Relaxed structures: Pm-3m HoHg(100) on Cmcm ZrSi2(010)

1 cell of HoHg(100) on 1 of ZrSi2(010), with [001] along [001]; the film is strained by +0.6% and +0.1% in the plane and −0.4% along its normal. The learned potential PET-MAD placed the film on the substrate, for up to three pairs of terminations. DFT then relaxed up to 6 Å on each side of the interface, with the rest of the substrate held and the rest of the film rigid, and the same atoms of each slab alone.

The interface (4 Hg, 4 Ho, 8 Si and 4 Zr atoms), relaxed in r2SCAN+rVV10:
20
Lattice="3.6636 0 0 0 3.682 0 0 0 40.96" pbc="T T F"
Zr 2.744 3.681 6.679
Si 0.914 1.838 7.017
Si 2.747 1.84 8.704
Zr 0.915 3.68 9.611
Si 2.748 0 11.725
Si 0.916 1.841 11.723
Zr 2.748 1.841 13.861
Si 0.916 0 14.656
Si 2.749 3.682 16.195
Zr 0.918 1.841 16.969
Si 2.751 1.84 19.173
Si 0.92 3.681 19.154
Ho 2.752 3.68 21.434
Hg 0.922 1.839 23.311
Ho 2.755 3.68 25.052
Hg 0.923 1.839 26.873
Ho 2.755 3.68 28.697
Hg 0.927 1.845 30.567
Ho 2.754 3.675 32.445
Hg 0.922 1.832 34.116

The strained slab of Pm-3m HoHg(100) alone (4 Hg and 4 Ho atoms), relaxed in r2SCAN+rVV10:
8
Lattice="3.6636 0 0 0 3.682 0 0 0 25.92" pbc="T T F"
Ho 2.757 0 6.731
Hg 0.925 1.841 8.261
Ho 2.756 3.681 10.283
Hg 0.924 1.84 12.097
Ho 2.756 3.681 13.92
Hg 0.928 1.846 15.79
Ho 2.756 3.676 17.668
Hg 0.923 1.833 19.339

The interface (4 Hg, 4 Ho, 8 Si and 4 Zr atoms), relaxed in r2SCAN+rVV10:
20
Lattice="3.6636 0 0 0 3.682 0 0 0 40.96" pbc="T T F"
Si 2.749 0.001 6.647
Si 0.911 1.836 6.646
Zr 2.746 1.838 8.82
Si 0.915 3.68 9.562
Si 2.748 0 11.121
Zr 0.916 1.841 11.916
Si 0.916 0 14.052
Si 2.748 1.841 14.054
Zr 2.749 0 16.188
Si 0.918 1.842 17.067
Si 2.75 1.842 18.627
Zr 0.918 0.001 19.235
Ho 2.751 1.842 21.475
Hg 0.92 0.001 23.199
Ho 2.751 1.843 25.111
Hg 0.92 0.002 26.965
Ho 2.751 1.843 28.789
Hg 0.923 0.008 30.659
Ho 2.751 1.838 32.537
Hg 0.918 3.677 34.208

The interface (4 Hg, 4 Ho, 8 Si and 4 Zr atoms), relaxed in r2SCAN+rVV10:
20
Lattice="3.6636 0 0 0 3.682 0 0 0 43.2" pbc="T T F"
Si 2.745 1.839 7.529
Zr 0.913 3.681 8.117
Si 2.746 0.001 10.234
Si 0.916 1.842 10.231
Zr 2.748 1.841 12.382
Si 0.916 0 13.177
Si 2.748 0 14.718
Zr 0.916 1.841 15.513
Si 0.942 0 17.673
Si 2.763 1.841 17.679
Zr 2.81 0 19.789
Si 0.81 1.841 21.139
Ho 2.406 0.001 22.796
Hg 0.607 1.842 24.667
Ho 2.455 0.001 26.448
Hg 0.643 1.842 28.307
Ho 2.475 0.001 30.13
Hg 0.647 1.848 32
Ho 2.474 3.678 33.879
Hg 0.642 1.836 35.55
